Relaxed surfaces of Ga3Co6Fe (R3m)

Miller indices refer to the conventional cell with roughly a = 4.0 Å, c = 24.7 Å. A slab's termination, or an adsorbate's site, needn't be the most stable one. Unless it was free, the lattice is the bulk crystal's, which may come from another functional.

A (11-20) slab (36 Co, 6 Fe and 18 Ga atoms, net moment 68.8 μB), relaxed in r2SCAN:
60
Lattice="6.9612 0 0 2.3204 8.2371 0 0 0 24.1876" pbc="T T F"
Ga 2.332 3.294 6.925
Ga 4.677 6.539 6.926
Ga 6.91 0.048 6.961
Co 2.274 0.799 7.091
Co 6.976 2.512 7.098
Co 2.322 5.768 7.117
Fe 4.625 1.636 7.152
Co 4.657 4.112 7.161
Co 6.989 4.921 7.181
Co 6.964 7.371 7.153
Co 3.476 2.522 9.047
Ga 3.445 0.067 9.097
Co 5.793 0.828 9.064
Fe 1.158 1.63 9.062
Ga 5.823 3.273 9.105
Co 1.187 4.102 9.076
Co 3.474 4.983 9.056
Co 5.789 5.743 9.087
Ga 8.147 6.546 9.112
Co 3.485 7.408 9.073
Ga 6.965 0.06 11.086
Co 2.319 0.846 11.1
Fe 4.639 1.645 11.081
Co 6.97 2.503 11.092
Ga 2.329 3.269 11.092
Co 4.644 4.131 11.087
Co 6.962 4.952 11.083
Co 2.314 5.712 11.114
Ga 4.623 6.576 11.091
Co 6.955 7.404 11.082
Ga 3.484 0.06 13.101
Co 5.799 0.846 13.087
Fe 1.158 1.645 13.106
Co 3.489 2.503 13.096
Ga 5.81 3.269 13.096
Co 1.164 4.131 13.1
Co 3.482 4.952 13.105
Co 5.795 5.712 13.073
Ga 8.103 6.576 13.097
Co 3.474 7.404 13.106
Ga 6.925 0.067 15.091
Co 2.313 0.828 15.123
Fe 4.639 1.63 15.125
Co 6.956 2.522 15.141
Ga 2.342 3.273 15.082
Co 4.668 4.102 15.112
Co 6.955 4.983 15.131
Co 2.309 5.743 15.101
Ga 4.666 6.546 15.076
Co 6.965 7.408 15.115
Fe 1.144 1.636 17.035
Co 1.176 4.112 17.026
Co 3.508 4.921 17.007
Co 3.484 7.371 17.035
Co 5.755 0.799 17.096
Co 3.495 2.512 17.09
Co 5.803 5.768 17.071
Ga 3.429 0.048 17.226
Ga 5.812 3.294 17.262
Ga 8.158 6.539 17.262

A (1 0 -1 10) slab (36 Co, 6 Fe and 18 Ga atoms, net moment 69.3 μB), relaxed in r2SCAN with the first 20 atoms held:
60
Lattice="4.019 0 0 0 14.2286 0 0 0 24.3122" pbc="T T F"
Ga 0 5.711 11.1
Co 2.01 7.108 11.136
Co 2.01 9.964 11.122
Co 2.01 12.797 11.14
Co 0 14.221 11.138
Co 2.01 1.373 11.197
Ga 0 2.821 11.162
Co 2.01 4.245 11.161
Fe 0 8.515 11.159
Ga 0 11.348 11.176
Ga 2.01 8.549 13.115
Co 0 12.802 13.137
Co 0 1.406 13.155
Co 2.01 2.831 13.153
Co 0 4.211 13.212
Ga 2.01 5.659 13.177
Co 0 7.083 13.176
Co 0 9.946 13.151
Fe 2.01 11.353 13.174
Ga 2.01 14.186 13.191
Ga 0 0.009 6.973
Ga 0 5.727 7.014
Ga 0 11.302 6.978
Co 2.01 1.398 7.132
Co 2.01 4.296 7.12
Fe 0 2.831 7.216
Co 2.01 7.164 7.165
Co 0 8.524 7.25
Co 2.01 9.911 7.219
Co 2.01 12.755 7.18
Ga 2.01 2.87 9.092
Co 0 4.283 9.103
Fe 2.01 5.675 9.117
Co 0 7.103 9.11
Co 0 9.989 9.124
Co 2.01 11.381 9.109
Co 0 12.759 9.146
Co 0 1.407 9.154
Ga 2.01 8.509 9.18
Ga 2.01 14.2 9.153
Ga 0 11.363 15.12
Co 2.01 1.411 15.176
Ga 0 2.798 15.187
Co 2.01 4.258 15.203
Co 0 5.683 15.163
Co 2.01 7.01 15.233
Ga 0 8.49 15.17
Co 2.01 9.928 15.178
Co 2.01 12.779 15.224
Fe 0 14.2 15.196
Fe 2.01 2.856 17.122
Co 0 4.293 17.116
Co 0 7.098 17.123
Co 2.01 8.51 17.064
Co 0 1.406 17.173
Co 0 9.842 17.166
Co 0 12.747 17.171
Ga 2.01 0.043 17.28
Ga 2.01 5.687 17.39
Ga 2.01 11.209 17.406

A (0001) slab (24 Co, 4 Fe and 12 Ga atoms, net moment 46.9 μB), relaxed in r2SCAN with the first 18 atoms held:
40
Lattice="4.019 0 0 0 6.9612 0 0 0 30.6142" pbc="T T F"
Co 0 0 12.038
Co 2.01 3.481 12.038
Co 0 2.32 12.864
Co 2.01 5.801 12.864
Co 2.01 1.16 13.615
Co 0 4.641 13.615
Ga 0 0 14.482
Ga 2.01 3.481 14.482
Co 0 2.32 15.307
Co 2.01 5.801 15.307
Ga 2.01 1.16 16.205
Ga 0 4.641 16.205
Co 0 0 16.984
Co 2.01 3.481 16.984
Fe 0 2.32 17.78
Fe 2.01 5.801 17.78
Co 2.01 1.16 18.649
Co 0 4.641 18.649
Co 0 -0.001 7.337
Ga 0 2.412 7.943
Ga 2.01 5.626 7.858
Co 2.01 1.078 8.654
Co 0 4.693 8.747
Fe 2.01 3.465 9.461
Fe 0 0.013 9.654
Co 0 2.338 10.404
Co 2.01 5.783 10.41
Ga 2.01 1.167 11.14
Ga 0 4.636 11.169
Ga 2.01 3.493 19.409
Ga 0 6.948 19.435
Co 0 2.336 20.26
Co 2.01 5.787 20.263
Co 2.01 1.154 20.971
Co 0 4.661 21.211
Co 2.01 3.45 21.841
Co 0 0.058 21.918
Ga 2.01 5.699 22.719
Ga 0 2.496 22.796
Co 2.01 1.143 23.275

A (11-23) slab (36 Co, 6 Fe and 18 Ga atoms, net moment 70.8 μB), relaxed in r2SCAN with the first 22 atoms held:
60
Lattice="6.9612 0 0 -1.1602 8.4787 0 0 0 25.648" pbc="T T F"
Co 5.801 4.115 10.769
Ga 1.16 4.958 10.975
Co 3.481 5.76 11.17
Ga 5.801 6.632 11.383
Co 1.16 7.389 11.568
Fe 3.481 8.162 11.756
Co 0 0.528 11.962
Ga 2.32 1.264 12.142
Co 4.641 2.107 12.347
Co 0 2.91 12.543
Co 2.32 3.639 12.721
Ga 4.641 4.482 12.927
Co 0 5.283 13.122
Ga 2.32 6.156 13.335
Co 4.641 6.913 13.52
Fe 0 7.686 13.708
Co 3.481 0.051 13.914
Ga 5.801 0.788 14.094
Co 1.16 1.631 14.3
Co 3.481 2.434 14.496
Co 5.801 3.163 14.673
Ga 1.16 4.005 14.879
Ga 1.037 5.863 7.173
Co 3.338 6.765 7.343
Ga 5.73 7.631 7.406
Co 1.107 8.293 7.691
Fe 4.627 0.639 7.944
Co 0.025 1.514 8.101
Ga 2.357 2.274 8.098
Co 4.689 2.994 8.513
Co 0.061 3.851 8.653
Co 2.368 4.641 8.797
Ga 4.693 5.371 8.898
Co -0.049 6.26 9.262
Ga 2.273 7.099 9.49
Co 4.626 7.826 9.599
Fe 1.147 0.17 9.8
Co 3.47 1.021 9.985
Ga 5.821 1.724 10.223
Co 1.185 2.583 10.362
Co 3.474 3.405 10.574
Co 3.462 4.791 15.106
Ga 5.779 5.643 15.296
Co 1.148 6.435 15.482
Fe 3.483 7.195 15.67
Co 5.789 8.024 15.87
Ga 2.329 0.339 16.017
Co 4.674 1.16 16.224
Co 0.048 1.929 16.386
Co 2.259 2.744 16.74
Ga 4.593 3.564 16.953
Co -0.021 4.269 17.061
Ga 2.25 5.194 17.339
Co 4.613 5.988 17.442
Fe -0.012 6.77 17.541
Co 2.335 7.609 17.8
Co 1.199 0.727 18.135
Ga 4.684 8.309 18.144
Co 3.555 1.392 18.21
Co 6.078 2.259 18.411

A (10-17) slab (30 Co, 5 Fe and 15 Ga atoms, net moment 58 μB), relaxed in r2SCAN with the first 18 atoms held:
50
Lattice="4.019 0 0 -2.0095 11.5674 0 0 0 26.2382" pbc="T T F"
Ga 2.01 1.836 10.97
Co 0 3.205 11.249
Fe 2.01 4.586 11.517
Co 0 6.02 11.733
Ga 2.01 7.374 12.027
Co 0 8.806 12.244
Co 2.01 10.209 12.49
Co 0 11.558 12.789
Ga 0 1.423 13.006
Co 2.01 2.825 13.253
Ga 0 4.279 13.449
Co 2.01 5.649 13.728
Fe 0 7.03 13.995
Co 2.01 8.463 14.211
Ga 0 9.817 14.505
Co 2.01 11.25 14.722
Co 2.01 1.086 14.968
Co 0 2.435 15.267
Ga 2 2.541 7.142
Co -0.01 4.003 7.38
Co 2 5.29 7.69
Co -0.005 6.683 7.891
Ga 2.003 8.102 7.893
Ga 2.004 10.995 8.342
Co -0.006 9.503 8.363
Co 2.004 0.716 8.776
Fe -0.006 2.103 8.96
Co 2.005 3.577 9.303
Ga -0.004 4.947 9.586
Co 2.007 6.408 9.767
Co -0.002 7.777 10.008
Co 2.009 9.13 10.276
Ga 0 10.558 10.541
Co -0.001 0.382 10.769
Ga 2.009 3.839 15.499
Co 0 5.303 15.732
Ga 2.009 6.724 15.877
Co 0 8.076 16.243
Fe 2.01 9.449 16.462
Co 0 10.877 16.702
Ga 0 0.679 16.922
Co 2.009 2.177 17.408
Co 0 3.604 17.432
Co 2.009 4.921 17.701
Co 2.009 7.66 18.15
Ga 0 6.219 18.199
Ga 0 9.097 18.545
Co 2.01 10.486 18.636
Fe 2.01 0.274 18.844
Co 0 1.808 19.002

A (11-26) slab (36 Co, 6 Fe and 18 Ga atoms, net moment 71.1 μB), relaxed in r2SCAN with the first 22 atoms held:
60
Lattice="6.9612 0 0 2.3204 9.1653 0 0 0 25.646" pbc="T T F"
Co 3.481 3.573 11.023
Co 4.641 8.157 11.024
Co 5.801 4.248 11.352
Fe 6.961 8.872 11.373
Ga 8.121 5.027 11.732
Co 6.961 0.488 11.754
Ga 2.32 1.169 12.086
Co 3.481 5.769 12.094
Co 4.641 1.949 12.466
Ga 5.801 6.576 12.488
Co 6.961 2.692 12.829
Co 8.121 7.276 12.83
Co 2.32 3.366 13.158
Fe 3.481 7.991 13.179
Ga 4.641 4.146 13.538
Co 5.801 8.772 13.56
Ga 5.801 0.288 13.892
Co 6.961 4.888 13.9
Co 1.16 1.068 14.272
Ga 2.32 5.695 14.294
Co 3.481 1.811 14.635
Co 4.641 6.395 14.636
Ga 6.913 0.063 7.155
Co 2.196 0.845 7.523
Fe 4.633 1.482 7.884
Co 6.961 2.262 8.191
Ga 8.153 6.722 8.197
Ga 2.328 3.088 8.362
Co 3.423 7.575 8.524
Ga 5.753 8.314 8.79
Co 4.692 3.613 8.901
Co 8.062 9.007 9.23
Co 7.03 4.427 9.265
Fe 1.145 0.581 9.612
Co 2.387 5.167 9.565
Ga 4.689 5.886 9.812
Co 3.465 1.369 9.928
Ga 5.817 2.035 10.321
Co 6.94 6.669 10.272
Co 1.182 2.83 10.64
Ga 2.323 7.443 10.706
Co 5.79 2.527 14.976
Fe 6.965 7.083 14.991
Ga 1.204 3.295 15.314
Co 2.307 7.861 15.372
Co 3.482 4.016 15.749
Ga 4.641 8.59 15.66
Co 4.654 0.183 16.035
Ga 5.732 4.796 16.248
Co 6.964 0.89 16.361
Co 8.045 5.476 16.477
Fe 3.466 6.272 16.735
Co 2.268 1.611 16.78
Co 5.825 7.086 17.168
Ga 4.554 2.474 17.273
Co 7.136 2.934 17.437
Ga 8.19 7.631 17.623
Co 3.536 8.662 17.83
Co 3.613 0.073 18.026
Co 5.927 0.798 18.357

A (11-29) slab (42 Co, 7 Fe and 21 Ga atoms, net moment 83.9 μB), relaxed in r2SCAN with the first 27 atoms held:
70
Lattice="6.9612 0 0 -1.1602 10.2075 0 0 0 25.761" pbc="T T F"
Ga 2.32 0.259 10.761
Co 4.641 7.325 10.952
Ga 1.16 4.118 11.095
Co 4.641 0.959 11.273
Fe 0 7.966 11.421
Co 3.481 4.784 11.583
Co 0 1.626 11.761
Co 2.32 8.668 11.935
Ga 5.801 5.509 12.113
Co 2.32 2.231 12.205
Ga 4.641 9.279 12.382
Co 1.16 6.138 12.573
Ga 4.641 2.931 12.717
Co 0 9.98 12.895
Fe 3.481 6.78 13.043
Co 0 3.597 13.204
Co 3.481 0.439 13.383
Co 5.801 7.481 13.556
Ga 2.32 4.322 13.735
Co 5.801 1.045 13.826
Ga 1.16 8.092 14.004
Co 4.641 4.951 14.195
Ga 1.16 1.745 14.338
Co 3.481 8.793 14.516
Fe 0 5.593 14.665
Co 3.481 2.411 14.826
Co 5.801 9.46 15.005
Co -0.16 1.994 7.196
Ga 2.321 9.05 7.333
Ga 2.224 2.658 7.503
Co 4.604 9.788 7.719
Ga 1.197 6.425 7.897
Co 4.609 3.157 8.067
Fe 1.171 0.166 8.232
Co 3.445 7.19 8.371
Co 3.484 0.853 8.646
Co 0.054 3.992 8.6
Ga 5.774 7.883 8.767
Co 2.367 4.625 8.966
Ga 5.773 1.431 9.237
Ga 4.681 5.303 9.332
Co 1.122 8.494 9.325
Co 1.146 2.125 9.651
Fe 3.475 9.149 9.814
Co -0.018 5.998 9.938
Co 3.465 2.834 10.136
Co 5.817 9.83 10.292
Ga 2.326 6.684 10.502
Co 5.788 3.458 10.592
Co 2.29 6.256 15.199
Ga 5.793 3.144 15.318
Co 1.14 10.099 15.461
Ga 4.634 6.896 15.597
Co 1.161 3.761 15.85
Ga 4.683 0.556 15.939
Co -0.003 7.611 16.102
Fe 3.471 4.403 16.331
Co 0.008 1.25 16.486
Co 2.328 8.245 16.534
Co 5.765 5.084 16.882
Ga 2.31 1.946 17.105
Co 4.581 8.845 17.094
Co 4.68 2.513 17.402
Ga 1.199 5.652 17.398
Co 3.542 6.592 17.739
Ga -0.116 9.66 17.72
Fe -0.021 3.215 17.766
Co 5.956 7.119 18.039
Co 2.442 10.052 17.979
Co 1.288 7.829 18.485

A (11-29) slab (42 Co, 7 Fe and 21 Ga atoms, net moment 83.3 μB), relaxed in r2SCAN with the first 28 atoms held:
70
Lattice="6.9612 0 0 -1.1602 10.2075 0 0 0 26.273" pbc="T T F"
Ga 4.641 5.305 10.917
Co 1.16 2.146 11.095
Fe 3.481 9.153 11.243
Co 0 5.971 11.404
Co 3.481 2.813 11.583
Co 5.801 9.855 11.757
Ga 2.32 6.696 11.935
Co 5.801 3.418 12.026
Ga 2.32 0.259 12.204
Co 4.641 7.325 12.395
Ga 1.16 4.118 12.539
Co 4.641 0.959 12.717
Fe 0 7.966 12.865
Co 3.481 4.784 13.026
Co 0 1.626 13.205
Co 2.32 8.668 13.378
Co 2.32 2.231 13.648
Ga 5.801 5.509 13.556
Ga 4.641 9.279 13.826
Co 1.16 6.138 14.017
Ga 4.641 2.931 14.16
Co 0 9.98 14.338
Fe 3.481 6.78 14.486
Co 0 3.597 14.648
Co 3.481 0.439 14.826
Co 5.801 7.481 15
Ga 2.32 4.322 15.178
Co 5.801 1.045 15.27
Ga 5.759 10.187 7.163
Co 2.178 0.724 7.661
Ga 4.674 7.584 7.729
Fe 4.623 1.301 8.102
Co -0.051 8.317 8.254
Co -0.003 2.025 8.526
Co 3.537 5.206 8.494
Ga 2.259 9.04 8.594
Ga 2.357 2.811 8.827
Co 5.836 5.751 8.833
Ga 1.206 6.394 9.123
Co 4.567 9.667 9.154
Co 4.767 3.327 9.371
Fe 1.141 0.108 9.672
Co 3.448 7.202 9.784
Co 0.058 4.009 9.948
Co 3.459 0.861 10.098
Co 2.325 4.621 10.423
Ga 5.805 7.879 10.353
Ga 5.8 1.442 10.603
Co 1.174 8.499 10.776
Ga 1.144 8.099 15.457
Co 4.66 4.909 15.655
Ga 1.203 1.79 15.79
Co 3.455 8.819 15.92
Fe 0.023 5.578 16.1
Co 3.498 2.394 16.318
Co 5.776 9.416 16.387
Co 2.336 6.283 16.607
Co 1.065 10.053 16.932
Ga 5.738 3.086 17.018
Ga 4.673 6.935 16.969
Co 1.091 3.78 17.298
Ga 4.545 0.561 17.537
Fe 3.482 4.448 17.662
Co -0.048 7.749 17.684
Co 0.149 1.005 17.821
Co 2.347 8.263 17.938
Co 5.889 5.295 18.232
Co 4.716 8.86 18.398
Ga 1.268 5.838 18.744
Co 3.682 6.512 19.037

A (0 1 -1 11) slab (36 Co, 6 Fe and 18 Ga atoms, net moment 71.1 μB), relaxed in r2SCAN with the first 23 atoms held:
60
Lattice="4.019 0 0 2.0095 15.1895 0 0 0 25.7793" pbc="T T F"
Co 4.019 3.54 10.845
Ga 2.01 7.778 10.993
Co 4.019 12.028 11.159
Ga 4.019 1.168 11.449
Co 2.01 5.418 11.614
Co 4.019 9.672 11.787
Co 2.01 13.921 11.952
Fe 2.01 2.997 12.142
Co 4.019 7.274 12.351
Ga 2.01 11.524 12.517
Co 2.01 0.616 12.732
Ga 4.019 4.854 12.88
Co 2.01 9.104 13.047
Ga 4.019 13.433 13.336
Co 4.019 2.493 13.502
Co 2.01 6.747 13.674
Co 4.019 10.997 13.84
Fe 4.019 0.073 14.03
Co 2.01 4.35 14.239
Ga 4.019 8.6 14.405
Co 2.01 12.881 14.62
Ga 2.01 1.93 14.768
Co 4.019 6.18 14.934
Co 4.019 9.554 7.172
Ga 4.019 7.099 7.616
Co 2.01 11.075 7.843
Co 2.01 0.377 8.201
Co 4.019 4.73 8.281
Fe 2.01 8.803 8.394
Ga 4.019 2.155 8.602
Co 4.019 13.218 8.559
Co 2.01 6.386 8.922
Ga 4.019 10.777 9.162
Co 2.01 14.867 9.152
Ga 2.01 4.041 9.501
Co 4.019 8.35 9.734
Co 2.01 12.572 9.815
Co 2.01 1.682 10.114
Fe 4.019 5.949 10.292
Co 2.01 10.16 10.476
Ga 4.019 14.44 10.657
Ga 2.01 10.524 15.201
Co 4.019 14.773 15.386
Co 4.019 3.775 15.517
Co 2.01 8.095 15.747
Fe 4.019 12.37 15.934
Co 4.019 1.415 16.109
Ga 2.01 5.737 16.359
Co 4.019 9.905 16.559
Ga 2.01 14.131 16.619
Co 2.01 3.334 16.857
Ga 4.019 7.506 17.191
Co 2.01 11.787 17.291
Co 2.01 0.963 17.43
Co 4.019 4.975 17.514
Fe 2.01 9.447 17.708
Co 4.019 13.851 17.98
Ga 4.019 2.653 18.234
Ga 4.019 11.397 18.47
Co 4.019 0.206 18.583

A (01-12) slab (24 Co, 4 Fe and 12 Ga atoms, net moment 47.6 μB), relaxed in r2SCAN with the first 16 atoms held:
40
Lattice="4.019 0 0 0 8.5577 0 0 0 26.8913" pbc="T T F"
Co 0 2.883 11.098
Co 2.01 7.164 11.099
Ga 2.01 0.938 11.756
Co 0 5.235 11.761
Co 2.01 3.291 12.418
Fe 0 7.615 12.431
Co 0 1.458 13.108
Ga 2.01 5.785 13.121
Ga 0 3.811 13.77
Co 2.01 8.137 13.784
Co 2.01 1.939 14.448
Co 0 6.22 14.449
Co 2.01 4.291 15.111
Ga 0 8.551 15.106
Co 0 2.347 15.769
Fe 2.01 6.671 15.781
Ga 0 5.717 7.143
Co 2.01 1.164 7.171
Co 0 8.172 7.725
Co 2.01 3.85 7.879
Ga 0 1.954 8.295
Co 2.01 6.219 8.349
Co 0 4.236 9.066
Fe 2.01 8.529 9.104
Co 2.01 2.392 9.745
Ga 0 6.761 9.775
Co 0 0.554 10.434
Ga 2.01 4.769 10.408
Co 2.01 0.472 16.458
Ga 0 4.811 16.475
Ga 2.01 2.846 17.099
Co 0 7.166 17.196
Co 0 1.027 17.709
Co 2.01 5.277 17.842
Co 0 3.256 18.567
Ga 2.01 7.553 18.624
Co 2.01 1.389 19.137
Fe 0 5.694 19.086
Co 0 8.486 19.66
Ga 2.01 3.822 19.771

A (02-21) slab (36 Co, 6 Fe and 18 Ga atoms, net moment 70.8 μB), relaxed in r2SCAN with the first 22 atoms held:
60
Lattice="4.019 0 0 -2.0095 16.515 0 0 0 24.3822" pbc="T T F"
Co 2.01 7.136 10.368
Fe 2.01 9.603 10.542
Co 2.01 12.092 10.717
Ga 2.01 14.53 10.889
Co 0 0.511 11.065
Ga 0 2.928 11.235
Co 0 5.367 11.407
Ga 0 7.951 11.589
Co 0 10.389 11.76
Co 0 12.835 11.933
Co 0 15.272 12.104
Fe 2.01 1.223 12.278
Co 2.01 3.712 12.453
Ga 2.01 6.15 12.625
Co 2.01 8.647 12.801
Ga 2.01 11.063 12.971
Co 2.01 13.502 13.143
Ga 2.01 16.086 13.325
Co 0 2.009 13.496
Co 0 4.455 13.669
Co 0 6.892 13.84
Fe 0 9.359 14.014
Fe 0 9.853 7.208
Co 0 12.243 7.413
Ga 0 14.676 7.379
Co 2.01 0.585 7.696
Ga 2.01 3.063 7.739
Ga 2.01 8.146 8.029
Co 2.01 5.505 8.065
Co 2.01 10.648 8.206
Co 2.01 13.122 8.423
Co 2.01 15.609 8.549
Fe 0 1.511 8.793
Co 0 3.996 8.959
Ga 0 6.44 9.077
Co 0 8.9 9.313
Ga 0 11.306 9.573
Co 0 13.754 9.693
Ga 0 16.284 9.91
Co 2.01 2.222 10.027
Co 2.01 4.665 10.226
Co 0 11.857 14.171
Ga 0 14.311 14.28
Co 2.01 0.271 14.53
Ga 2.01 2.702 14.668
Co 2.01 5.156 14.868
Ga 2.01 7.722 14.982
Co 2.01 10.124 15.266
Co 2.01 12.523 15.455
Co 2.01 14.926 15.645
Fe 0 0.922 15.773
Co 0 3.396 16.001
Ga 0 5.845 16.318
Co 0 8.365 16.335
Ga 0 10.891 16.415
Co 0 13.412 16.449
Ga 0 15.876 16.818
Co 2.01 1.826 16.895
Co 2.01 4.209 16.922
Co 2.01 6.969 17.2

A (01-18) slab (30 Co, 5 Fe and 15 Ga atoms, net moment 61 μB), relaxed in r2SCAN with the first 18 atoms held:
50
Lattice="4.019 0 0 0 12.4095 0 0 0 26.0641" pbc="T T F"
Ga 2.01 5.231 11.172
Co 2.01 11.468 11.208
Co 0 1.006 11.654
Ga 0 7.243 11.691
Co 2.01 2.92 12.063
Fe 2.01 9.156 12.098
Ga 0 11.104 12.545
Co 0 4.911 12.559
Co 2.01 0.686 13.042
Co 2.01 6.893 13.044
Ga 0 2.628 13.482
Co 0 8.865 13.518
Ga 2.01 4.64 14.001
Co 2.01 10.812 13.964
Co 0 0.317 14.374
Fe 0 6.553 14.409
Co 2.01 2.308 14.869
Ga 2.01 8.5 14.855
Ga 0 0.051 7.097
Fe 2.01 1.927 7.588
Ga 0 3.946 7.941
Co 0 10.242 8.012
Co 2.01 12.085 8.388
Co 2.01 5.848 8.571
Ga 0 7.855 8.733
Co 0 1.69 8.855
Co 2.01 3.583 9.297
Ga 2.01 9.827 9.323
Co 0 5.578 9.724
Fe 0 11.759 9.829
Co 2.01 7.519 10.216
Ga 2.01 1.285 10.251
Co 0 9.482 10.719
Co 0 3.309 10.752
Co 0 4.26 15.319
Co 0 10.484 15.37
Ga 2.01 0.021 15.812
Co 2.01 6.264 15.84
Co 0 8.169 16.25
Ga 0 2.02 16.276
Fe 2.01 3.933 16.712
Co 2.01 10.18 16.741
Ga 0 5.736 17.151
Co 0 12.135 17.309
Co 2.01 7.958 17.633
Co 2.01 1.685 17.71
Ga 0 9.753 18.13
Co 0 3.468 18.197
Co 2.01 5.844 18.563
Co 0 7.351 18.831

A (10-11) slab (18 Co, 3 Fe and 9 Ga atoms, net moment 34 μB), relaxed in r2SCAN with the first 12 atoms held:
30
Lattice="4.019 0 0 -2.0095 8.3184 0 0 0 24.1387" pbc="T T F"
Co 2.01 5.813 10.176
Ga 2.01 3.392 10.517
Co 2.01 0.993 10.854
Ga 0 6.833 11.203
Co 0 4.413 11.544
Fe 0 1.943 11.892
Co 2.01 7.812 12.237
Co 2.01 5.393 12.578
Co 2.01 2.965 12.92
Ga 2.01 0.545 13.261
Co 0 6.298 13.622
Ga 0 3.877 13.963
Ga 0 2.918 7.186
Co 0 0.454 7.486
Ga 2.01 6.304 7.762
Co 2.01 3.911 8.169
Fe 2.01 1.464 8.464
Co 0 7.38 8.717
Co 0 4.938 9.008
Co 0 2.457 9.524
Ga 0 0.031 9.847
Co 0 1.476 14.301
Ga 2.01 7.301 14.573
Co 2.01 4.832 15.151
Fe 2.01 2.399 15.378
Co 0 8.245 15.787
Co 0 5.851 15.944
Co 0 3.526 16.329
Ga 0 1.075 16.727
Co 2.01 6.856 16.882

A (10-14) slab (24 Co, 4 Fe and 12 Ga atoms, net moment 45.1 μB), relaxed in r2SCAN with the first 14 atoms held:
40
Lattice="4.019 0 0 0 9.4544 0 0 0 26.2456" pbc="T T F"
Fe 2.01 0.855 11.327
Co 2.01 5.541 11.35
Co 0 2.182 11.911
Ga 0 6.867 11.935
Co 2.01 8.155 12.541
Ga 2.01 3.411 12.55
Ga 0 0.053 13.111
Co 0 4.737 13.135
Co 2.01 1.301 13.739
Co 2.01 6.026 13.74
Fe 0 2.563 14.359
Co 0 7.25 14.382
Co 2.01 3.89 14.944
Ga 2.01 8.575 14.967
Co 0 1.402 7.221
Co 2.01 7.328 7.811
Co 2.01 2.603 7.869
Co 0 3.73 8.347
Fe 0 8.651 8.358
Co 2.01 0.423 8.737
Ga 2.01 5.072 8.753
Co 0 6.449 9.32
Ga 0 1.68 9.587
Ga 2.01 7.781 10.143
Co 2.01 3.033 10.155
Co 0 4.368 10.68
Co 0 9.027 10.71
Co 0 0.421 15.559
Ga 0 5.12 15.557
Ga 2.01 1.751 16.114
Co 2.01 6.426 16.11
Co 0 3 16.721
Co 0 7.769 16.882
Co 2.01 8.989 17.367
Fe 2.01 4.279 17.486
Co 0 5.597 17.884
Ga 0 0.701 18.098
Co 2.01 2.074 18.481
Ga 2.01 6.825 18.489
Ga 0 3.471 19.067

A (02-27) slab (42 Co, 7 Fe and 21 Ga atoms, net moment 83.3 μB), relaxed in r2SCAN with the first 26 atoms held:
70
Lattice="4.019 0 0 2.0095 18.3672 0 0 0 24.911" pbc="T T F"
Co 4.019 9.781 10.517
Co 2.01 17.967 10.672
Ga 2.01 7.749 10.809
Co 4.019 15.996 10.994
Fe 4.019 5.777 11.13
Co 2.01 13.99 11.298
Ga 2.01 3.851 11.474
Co 4.019 11.973 11.597
Ga 4.019 1.793 11.753
Co 2.01 9.942 11.89
Co 4.019 18.196 12.078
Co 4.019 8.014 12.233
Ga 2.01 16.163 12.369
Co 2.01 6.043 12.555
Fe 4.019 14.191 12.691
Co 4.019 4.037 12.859
Ga 2.01 12.265 13.035
Co 2.01 2.02 13.158
Ga 4.019 10.207 13.314
Co 2.01 18.356 13.45
Co 2.01 8.242 13.639
Co 4.019 16.428 13.794
Ga 4.019 6.21 13.93
Co 2.01 14.457 14.116
Fe 2.01 4.238 14.252
Co 4.019 12.451 14.42
Ga 4.019 13.328 7.145
Co 4.019 2.817 7.342
Co 2.01 11.372 7.56
Co 2.01 1.305 7.657
Ga 4.019 9.32 7.68
Co 2.01 17.477 7.929
Fe 2.01 7.335 8.091
Ga 4.019 5.355 8.231
Co 4.019 15.571 8.163
Co 2.01 13.548 8.434
Ga 2.01 3.476 8.572
Co 4.019 11.489 8.76
Co 4.019 1.259 8.981
Co 2.01 9.53 9.068
Ga 4.019 17.731 9.246
Co 4.019 7.552 9.349
Fe 2.01 15.74 9.516
Co 2.01 5.616 9.693
Ga 4.019 13.84 9.928
Co 4.019 3.581 10.013
Ga 2.01 11.756 10.195
Co 2.01 1.562 10.354
Ga 4.019 2.266 14.582
Co 2.01 10.388 14.719
Ga 2.01 0.249 14.846
Co 4.019 8.418 15.044
Co 2.01 6.503 15.313
Co 2.01 16.59 15.285
Ga 4.019 14.634 15.519
Co 4.019 4.457 15.723
Fe 2.01 12.625 15.761
Co 2.01 2.549 16.039
Ga 4.019 10.768 16.08
Co 4.019 0.399 16.379
Ga 2.01 8.569 16.632
Co 4.019 16.864 16.583
Co 4.019 6.683 16.702
Ga 2.01 4.824 17.022
Co 2.01 14.708 16.957
Fe 4.019 2.645 17.275
Co 4.019 12.882 17.31
Co 2.01 10.974 17.554
Ga 2.01 0.747 17.653
Co 4.019 9.267 17.873

A (01-15) slab (24 Co, 4 Fe and 12 Ga atoms, net moment 48.9 μB), relaxed in r2SCAN with the first 20 atoms held:
40
Lattice="4.019 0 0 2.0095 10.0748 0 0 0 24.138" pbc="T T F"
Ga 4.019 0.031 9.926
Fe 4.019 4.063 9.928
Ga 2.01 6.061 9.916
Co 4.019 8.115 9.943
Ga 2.01 2.108 9.969
Co 2.01 0.037 11.349
Co 2.01 8.06 11.323
Co 4.019 2.077 11.367
Co 2.01 4.106 11.377
Co 4.019 6.103 11.364
Ga 4.019 0.104 12.815
Fe 2.01 2.059 12.773
Ga 4.019 4.057 12.761
Co 2.01 6.11 12.788
Ga 4.019 8.101 12.771
Co 2.01 0.073 14.212
Co 4.019 2.102 14.222
Co 2.01 4.099 14.21
Co 4.019 6.056 14.169
Co 2.01 8.108 14.195
Ga 2.011 1.986 7.07
Ga 4.019 4.121 7.104
Ga 4.019 8.1 7.062
Co 4.018 0.034 7.242
Fe 2.01 6.108 7.169
Co 4.02 2.053 8.443
Co 2.009 4.088 8.433
Co 4.019 6.113 8.463
Co 2.01 8.085 8.469
Co 4.018 10.071 8.464
Fe 4.019 0.06 15.588
Ga 2.009 2.067 15.639
Ga 2.009 6.095 15.646
Co 4.019 4.081 15.661
Ga 4.019 8.18 15.674
Co 2.009 0.104 17.147
Co 4.018 2.005 17.09
Co 2.01 4.071 17.072
Co 4.019 6.048 17.098
Co 2.01 8.21 17.124
